Relaxed structures: P63mc AlN(11-20) on P42/nmc HfO2(100)

2 cells of AlN(11-20) on 3 of HfO2(100), with [0001] along [001]; the film is strained by +3.6% and −0.5% in the plane and −0.5% along its normal. The learned potential PET-MAD placed the film on the substrate, for up to three pairs of terminations. DFT then relaxed up to 6 Å on each side of the interface, with the rest of the substrate held and the rest of the film rigid, and the same atoms of each slab alone.

The strained slab of P63mc AlN(11-20) alone (48 Al and 48 N atoms), relaxed in r2SCAN+rVV10:
96
Lattice="0 5.1523 0 -10.6927 0 0 0 0 30.24" pbc="T T F"
N -9.579 1.631 6.672
N -4.233 1.631 6.672
N -7.832 4.207 6.671
N -2.486 4.207 6.672
Al -7.982 0.83 6.836
Al -2.636 0.83 6.836
Al -9.43 3.406 6.835
Al -4.083 3.406 6.835
Al -10.501 0.946 8.129
Al -5.154 0.946 8.129
Al -6.911 3.522 8.129
Al -1.565 3.522 8.129
N -6.923 1.588 8.167
N -1.576 1.588 8.167
N -10.489 4.164 8.167
N -5.143 4.164 8.167
Al -7.819 0.933 9.734
Al -2.472 0.933 9.734
N -9.605 1.572 9.72
N -4.258 1.572 9.72
Al -9.593 3.51 9.734
Al -4.246 3.51 9.734
N -7.806 4.148 9.719
N -2.46 4.148 9.719
Al -10.488 0.933 11.261
Al -5.142 0.933 11.261
N -6.923 1.576 11.265
N -1.576 1.576 11.265
Al -6.923 3.51 11.26
Al -1.577 3.51 11.26
N -10.488 4.152 11.265
N -5.142 4.152 11.265
Al -7.814 0.932 12.806
Al -2.468 0.932 12.806
N -9.597 1.574 12.807
N -4.25 1.574 12.807
Al -9.596 3.508 12.806
Al -4.25 3.508 12.806
N -7.814 4.15 12.806
N -2.468 4.15 12.806
Al -10.488 0.932 14.349
Al -5.141 0.932 14.349
N -6.924 1.574 14.349
N -1.577 1.574 14.349
Al -6.923 3.508 14.348
Al -1.576 3.508 14.348
N -10.487 4.15 14.348
N -5.141 4.15 14.348
Al -7.814 0.932 15.892
Al -2.468 0.932 15.892
N -9.597 1.574 15.892
N -4.25 1.574 15.892
Al -9.596 3.508 15.891
Al -4.25 3.508 15.891
N -7.814 4.15 15.891
N -2.468 4.15 15.891
Al -10.488 0.932 17.435
Al -5.141 0.932 17.435
N -6.924 1.574 17.435
N -1.577 1.574 17.435
Al -6.923 3.508 17.434
Al -1.576 3.508 17.434
N -10.487 4.15 17.434
N -5.141 4.15 17.434
Al -7.817 0.931 18.972
Al -2.471 0.931 18.972
N -9.595 1.576 18.974
N -4.249 1.576 18.974
Al -9.595 3.507 18.972
Al -4.248 3.507 18.972
N -7.816 4.152 18.973
N -2.469 4.152 18.973
Al -10.494 0.933 20.496
Al -5.147 0.933 20.496
N -6.933 1.573 20.515
N -1.587 1.573 20.515
Al -6.919 3.509 20.496
Al -1.573 3.509 20.496
N -10.479 4.149 20.514
N -5.133 4.149 20.514
Al -7.829 0.944 22.102
Al -2.483 0.944 22.102
N -9.596 1.587 22.069
N -4.249 1.587 22.069
Al -9.584 3.52 22.102
Al -4.238 3.52 22.102
N -7.818 4.163 22.067
N -2.472 4.163 22.067
Al -10.661 0.828 23.39
Al -5.314 0.828 23.39
Al -6.755 3.405 23.389
Al -1.408 3.405 23.389
N -6.907 1.633 23.552
N -1.56 1.633 23.552
N -10.508 4.209 23.552
N -5.162 4.209 23.552
